Relaxed point defects in Be4TeSe3 (I-42m)

Each is one defect in a periodic cell, named by the atoms that it adds and removes. Nearby atoms may have rearranged, and its site needn't be the most stable one. Unless it was free, the lattice is the bulk crystal's, which may come from another functional.

N in place of one Se atom (Be24NSe17Te6, charge -1), loosely relaxed in r2SCAN+rVV10:
48
Lattice="2.6376 -7.9128 -5.2682 2.6376 7.9128 -5.2682 7.9128 -2.6376 5.2682" pbc="T T T"
Se 5.261 -2.577 -7.836
Se 7.865 -0.001 -7.836
Se 5.285 2.591 -7.84
Be 4.024 -4.017 -6.64
Be 6.24 -0.957 -6.277
Be 4.317 0.964 -6.276
Se 5.28 -5.277 -5.269
Te 2.699 -2.592 -5.251
Te 7.895 -2.579 -5.278
N 5.279 0.003 -5.274
Te 2.678 2.606 -5.284
Te 7.85 2.606 -5.279
Be 4.322 -0.955 -4.256
Be 6.238 0.968 -4.266
Be 4.043 -6.51 -3.867
Be 6.545 -4.003 -3.901
Be 11.806 -4.038 -3.894
Be 3.987 4.057 -3.863
Be 9.341 -1.271 -3.847
Se 5.294 -2.569 -2.712
Se 2.697 0.005 -2.706
Se 7.859 -0.015 -2.701
Se 5.256 2.59 -2.721
Se 7.913 -5.279 -2.635
Se 10.625 -2.657 -2.573
Se 7.888 5.268 -2.633
Be 9.161 -9.157 -1.372
Be 6.656 -6.659 -1.365
Be 3.916 -3.853 -1.431
Be 9.181 -3.9 -1.372
Be 1.43 -1.376 -1.409
Be 6.663 -1.396 -1.385
Be 3.877 1.409 -1.401
Be 9.15 1.352 -1.419
Be 6.613 3.86 -1.409
Se 7.937 -7.908 0.014
Se 7.895 -2.659 -0.003
Se 2.632 -2.648 -0.017
Te 0.022 0.009 -0.018
Te 5.248 0.003 0.006
Se 7.908 2.625 -0.026
Be 9.217 -6.675 1.402
Be 6.628 -3.913 1.365
Be 3.836 -1.382 1.394
Be 9.174 -1.389 1.366
Be 6.659 1.39 1.363
Se 7.92 -5.283 2.618
Se 7.912 -0.003 2.622

N in place of one Se atom (Be24NSe17Te6, charge +1), loosely relaxed in r2SCAN+rVV10:
48
Lattice="2.6376 -7.9128 -5.2682 2.6376 7.9128 -5.2682 7.9128 -2.6376 5.2682" pbc="T T T"
N 5.096 1.731 -8.633
Se 5.247 -2.676 -7.904
Se 7.901 0.034 -7.828
Be 4.249 1.188 -7.229
Be 4.016 -4.034 -6.592
Be 6.502 -1.278 -6.625
Te 2.822 2.653 -5.52
Se 5.252 0.037 -5.383
Te 7.876 -2.666 -5.262
Se 5.241 -5.298 -5.197
Se 10.485 -0.027 -5.246
Te 2.594 -2.783 -5.075
Te 12.982 -2.54 -5.095
Be 6.535 -4.051 -3.859
Be 9.248 -1.312 -3.863
Be 4.031 -1.2 -3.939
Be 6.482 1.25 -3.928
Be 4.002 4.009 -3.931
Be 11.673 -4.135 -3.829
Be 4.038 -6.412 -3.658
Se 5.33 -2.549 -2.655
Se 2.688 0.104 -2.655
Se 7.943 0.072 -2.652
Se 5.265 2.656 -2.656
Se 7.904 -5.29 -2.579
Se 10.452 -2.763 -2.598
Se 7.834 5.351 -2.614
Be 9.083 -9.107 -1.418
Be 1.553 -1.292 -1.413
Be 6.738 -1.303 -1.363
Be 6.638 3.883 -1.362
Be 6.662 -6.615 -1.326
Be 3.911 1.444 -1.336
Be 9.199 1.476 -1.346
Be 9.121 -3.975 -1.236
Be 4.244 -3.424 -1.026
Te 5.278 -5.213 0.042
Se 7.929 -2.588 0.018
Te 5.291 0.036 0.018
Se 7.86 2.604 0.012
Se 2.622 -2.517 0.052
Be 9.688 -7.556 1.137
Be 9.268 -1.311 1.259
Be 6.654 -3.727 1.446
Be 3.875 -1.273 1.422
Be 6.659 1.393 1.419
Se 7.951 -0.009 2.611
Se 7.827 -4.895 2.894
